Relaxed structures: Fm-3m RbF(100) on Pnma BaSi2O5(100)

7 cells of RbF(100) on 3 of BaSi2O5(100), with [01-3] along [01-1]; the film is strained by +1.0% and −4.7% in the plane and +1.1% along its normal. The learned potential PET-MAD placed the film on the substrate, for up to three pairs of terminations. DFT then relaxed up to 6 Å on each side of the interface, with the rest of the substrate held and the rest of the film rigid, and the same atoms of each slab alone.

The interface (18 Ba, 49 F, 90 O, 49 Rb and 36 Si atoms), relaxed in r2SCAN+rVV10:
242
Lattice="4.5807 7.658 0 -9.1613 7.658 0 0 0 51.84" pbc="T T F"
Ba -1.319 1.917 6.819
Ba -5.899 9.575 6.819
Ba -1.319 9.575 6.819
O -3.396 3.424 7.168
O 1.185 3.424 7.168
O -7.978 8.065 7.165
O -3.397 8.065 7.165
O 1.184 8.065 7.165
O -3.396 11.082 7.168
O -4.376 5.745 8.139
O 0.204 5.745 8.139
O -4.376 13.403 8.139
Si -3.928 4.213 8.422
Si 0.653 4.213 8.422
Si -8.508 7.277 8.421
Si -3.927 7.277 8.421
Si 0.653 7.277 8.421
Si -3.928 11.871 8.422
O -0.703 3.428 8.948
O -5.281 8.063 8.95
O -0.7 8.063 8.95
O 3.881 8.063 8.95
O -5.284 11.086 8.948
O -0.703 11.086 8.948
O -2.992 4.273 9.773
O 1.588 4.273 9.773
O -7.569 7.214 9.77
O -2.988 7.214 9.77
O 1.592 7.214 9.77
O -2.992 11.931 9.773
Si -1.661 3.472 10.273
Si -6.241 8.017 10.273
Si -1.66 8.017 10.273
Si 2.921 8.017 10.273
Si -6.242 11.13 10.273
Si -1.661 11.13 10.273
O -2.102 1.915 10.553
O -6.683 9.573 10.553
O -2.103 9.573 10.553
O -1.083 4.107 11.593
O -5.664 7.38 11.593
O -1.083 7.38 11.593
O 3.498 7.38 11.593
O -5.664 11.765 11.593
O -1.083 11.765 11.593
Ba -3.584 5.744 12.163
Ba 0.996 5.744 12.163
Ba -3.584 13.402 12.163
Ba -0.996 1.914 13.339
Ba -5.577 9.572 13.339
Ba -0.996 9.573 13.339
O -3.498 3.551 13.909
O 1.083 3.551 13.909
O -8.078 7.936 13.909
O -3.498 7.936 13.909
O 1.083 7.936 13.909
O -3.498 11.209 13.909
O -2.433 5.744 14.931
O 2.148 5.744 14.931
O -2.433 13.402 14.931
Si -2.912 4.201 15.224
Si 1.668 4.201 15.224
Si -7.493 7.286 15.224
Si -2.912 7.286 15.224
Si 1.669 7.286 15.224
Si -2.912 11.859 15.224
O -1.591 3.376 15.721
O -6.171 8.111 15.721
O -1.591 8.111 15.721
O 2.99 8.111 15.721
O -6.171 11.034 15.721
O -1.591 11.034 15.721
O -3.881 4.282 16.541
O 0.7 4.282 16.541
O -8.462 7.205 16.541
O -3.881 7.205 16.541
O 0.7 7.205 16.541
O -3.881 11.94 16.541
Si -0.622 3.457 17.037
Si -5.202 8.03 17.037
Si -0.622 8.03 17.037
Si 3.959 8.03 17.037
Si -5.202 11.115 17.037
Si -0.622 11.115 17.037
O -0.142 1.915 17.331
O -4.723 9.572 17.331
O -0.142 9.572 17.331
O -1.207 4.107 18.352
O -5.788 7.38 18.352
O -1.207 7.38 18.352
O 3.373 7.38 18.352
O -5.788 11.765 18.352
O -1.207 11.765 18.352
Ba -3.287 5.744 18.923
Ba 1.294 5.744 18.923
Ba -3.287 13.402 18.923
Ba -1.294 1.915 20.098
Ba -5.875 9.572 20.098
Ba -1.294 9.572 20.098
O -3.401 3.55 20.639
O 1.229 3.553 20.637
O 1.136 7.965 20.633
O -7.962 7.914 20.696
O -3.467 7.952 20.655
O -3.367 11.212 20.703
O -4.461 5.732 21.701
O 0.178 5.735 21.686
O -4.428 13.385 21.759
Si -3.954 4.19 21.972
Si 0.661 4.188 21.965
Si -8.551 7.283 22.019
Si -4.03 7.296 21.976
Si 0.586 7.304 21.956
Si -3.924 11.846 22.038
O -0.651 3.355 22.462
O -5.353 8.091 22.512
O -0.757 8.078 22.473
O 3.857 8.108 22.479
O -0.657 10.998 22.52
O -5.216 10.996 22.573
O -2.924 4.297 23.237
O 1.641 4.259 23.27
O -3.055 7.257 23.282
O 1.559 7.276 23.26
O -2.928 11.94 23.335
O -7.624 7.25 23.367
Si -1.621 3.453 23.782
Si -1.706 8.03 23.809
Si 2.891 8.074 23.802
Si -6.275 8.043 23.87
Si -6.218 11.095 23.865
Si -1.619 11.084 23.85
O -2.165 1.948 24.053
O -2.162 9.566 24.112
O -6.746 9.58 24.157
O -1.028 4.156 25.062
O -1.208 7.262 25.093
O 3.391 7.355 25.112
O -1.024 11.765 25.138
O -5.713 7.308 25.153
O -5.721 11.846 25.163
Ba -3.618 5.722 25.42
Ba 0.958 5.792 25.394
Ba -3.66 13.417 25.603
Rb 0.511 2.226 26.956
Rb -3.276 9.205 27.125
F -2.83 12.003 27.756
F -4.429 14.793 27.82
F 1.266 5.376 27.874
F -3.87 6.228 27.899
Rb 2.076 8.124 27.973
Rb -0.186 11.063 27.968
F -1.984 3.09 28.132
F -5.974 9.57 28.133
F -0.718 8.458 28.193
Rb -1.307 5.765 28.296
Rb -6.363 7.01 28.25
Rb -5.47 12.114 28.258
F 1.95 7.902 30.762
F -0.04 11.284 30.778
Rb -2.67 11.738 30.829
Rb -4.578 15.093 30.819
F 0.625 2.474 30.934
Rb -1.985 3 30.872
Rb 1.265 5.174 30.888
Rb -3.921 6.346 30.888
F -6.556 6.805 30.928
Rb -0.688 8.525 30.898
F -3.311 9.053 30.891
Rb -5.929 9.579 30.9
F -5.269 12.354 30.934
F -1.328 5.759 30.962
Rb 0.63 2.473 33.694
F -1.988 3.02 33.694
F 1.284 5.208 33.694
Rb -1.333 5.755 33.694
F -3.951 6.302 33.694
Rb -6.568 6.849 33.694
Rb 1.939 7.943 33.694
F -0.679 8.49 33.694
Rb -3.296 9.037 33.694
F -5.914 9.584 33.694
Rb -0.025 11.225 33.694
F -2.642 11.772 33.694
Rb -5.259 12.319 33.694
F -4.605 15.054 33.694
F 0.63 2.473 36.518
Rb -1.988 3.02 36.518
Rb 1.284 5.208 36.518
F -1.333 5.755 36.518
Rb -3.951 6.302 36.518
F -6.568 6.849 36.518
F 1.939 7.943 36.518
Rb -0.679 8.49 36.518
F -3.296 9.037 36.518
Rb -5.914 9.584 36.518
F -0.025 11.225 36.518
Rb -2.642 11.772 36.518
F -5.259 12.319 36.518
Rb -4.605 15.054 36.518
Rb 0.63 2.473 39.342
F -1.988 3.02 39.342
F 1.284 5.208 39.342
Rb -1.333 5.755 39.342
F -3.951 6.302 39.342
Rb -6.568 6.849 39.342
Rb 1.939 7.943 39.342
F -0.679 8.49 39.342
Rb -3.296 9.037 39.342
F -5.914 9.584 39.342
Rb -0.025 11.225 39.342
F -2.642 11.772 39.342
Rb -5.259 12.319 39.342
F -4.605 15.054 39.342
F 0.634 2.477 42.195
Rb -1.98 3.03 42.161
Rb 1.292 5.218 42.161
F -1.329 5.759 42.195
Rb -3.943 6.312 42.161
F -6.564 6.853 42.195
F 1.943 7.947 42.195
Rb -0.671 8.5 42.161
F -3.292 9.041 42.195
Rb -5.906 9.594 42.161
F -0.02 11.229 42.195
Rb -2.634 11.782 42.161
F -5.255 12.323 42.195
Rb -4.597 15.064 42.161
F -1.99 3.021 44.935
F 1.282 5.209 44.935
F -3.953 6.303 44.935
F -0.681 8.491 44.935
F -5.916 9.585 44.935
F -2.644 11.773 44.935
F -4.607 15.055 44.935
Rb 0.629 2.476 44.997
Rb -1.334 5.758 44.997
Rb -6.569 6.852 44.997
Rb 1.938 7.946 44.997
Rb -3.297 9.04 44.997
Rb -0.025 11.228 44.997
Rb -5.26 12.322 44.997

The strained slab of Fm-3m RbF(100) alone (49 F and 49 Rb atoms), relaxed in r2SCAN+rVV10:
98
Lattice="4.5807 7.658 0 -9.1613 7.658 0 0 0 30.24" pbc="T T F"
Rb 0.633 2.471 6.64
Rb -1.33 5.753 6.64
Rb -6.565 6.847 6.64
Rb 1.942 7.941 6.64
Rb -3.293 9.035 6.64
Rb -0.021 11.223 6.64
Rb -5.256 12.317 6.64
F -1.986 3.017 6.703
F 1.286 5.205 6.703
F -3.949 6.299 6.703
F -0.677 8.487 6.703
F -5.912 9.581 6.703
F -2.64 11.769 6.703
F -4.603 15.051 6.703
F 0.632 2.47 9.448
F -1.331 5.752 9.448
F -6.566 6.846 9.448
F 1.941 7.94 9.448
F -3.294 9.034 9.448
F -0.022 11.222 9.448
F -5.257 12.316 9.448
Rb -1.984 3.017 9.479
Rb 1.288 5.205 9.479
Rb -3.947 6.299 9.479
Rb -0.675 8.487 9.479
Rb -5.91 9.581 9.479
Rb -2.638 11.769 9.479
Rb -4.601 15.051 9.479
Rb 0.635 2.469 12.297
F -1.983 3.015 12.297
F 1.289 5.204 12.297
Rb -1.329 5.75 12.297
F -3.946 6.298 12.297
Rb -6.563 6.844 12.297
Rb 1.943 7.939 12.297
F -0.674 8.486 12.297
Rb -3.292 9.033 12.297
F -5.909 9.579 12.297
Rb -0.02 11.22 12.297
F -2.637 11.768 12.297
Rb -5.255 12.315 12.297
F -4.6 15.05 12.297
F 0.635 2.469 15.121
Rb -1.983 3.015 15.121
Rb 1.289 5.204 15.121
F -1.329 5.75 15.121
Rb -3.946 6.298 15.121
F -6.563 6.844 15.121
F 1.943 7.939 15.121
Rb -0.674 8.486 15.121
F -3.292 9.033 15.121
Rb -5.909 9.579 15.121
F -0.02 11.22 15.121
Rb -2.637 11.768 15.121
F -5.255 12.315 15.121
Rb -4.6 15.05 15.121
Rb 0.635 2.469 17.945
F -1.983 3.015 17.945
F 1.289 5.204 17.945
Rb -1.329 5.75 17.945
F -3.946 6.298 17.945
Rb -6.563 6.844 17.945
Rb 1.943 7.939 17.945
F -0.674 8.486 17.945
Rb -3.292 9.033 17.945
F -5.909 9.579 17.945
Rb -0.02 11.22 17.945
F -2.637 11.768 17.945
Rb -5.255 12.315 17.945
F -4.6 15.05 17.945
F 0.639 2.473 20.798
Rb -1.975 3.025 20.764
Rb 1.297 5.213 20.764
F -1.324 5.755 20.798
Rb -3.938 6.307 20.764
F -6.559 6.849 20.798
F 1.948 7.943 20.798
Rb -0.666 8.495 20.764
F -3.287 9.037 20.798
Rb -5.901 9.589 20.764
F -0.015 11.225 20.798
Rb -2.629 11.777 20.764
F -5.25 12.319 20.798
Rb -4.592 15.059 20.764
F -1.985 3.016 23.538
F 1.287 5.204 23.538
F -3.948 6.298 23.538
F -0.676 8.486 23.538
F -5.911 9.58 23.538
F -2.639 11.768 23.538
F -4.602 15.05 23.538
Rb 0.634 2.472 23.6
Rb -1.329 5.754 23.6
Rb -6.564 6.848 23.6
Rb 1.943 7.942 23.6
Rb -3.292 9.036 23.6
Rb -0.02 11.224 23.6
Rb -5.255 12.318 23.6
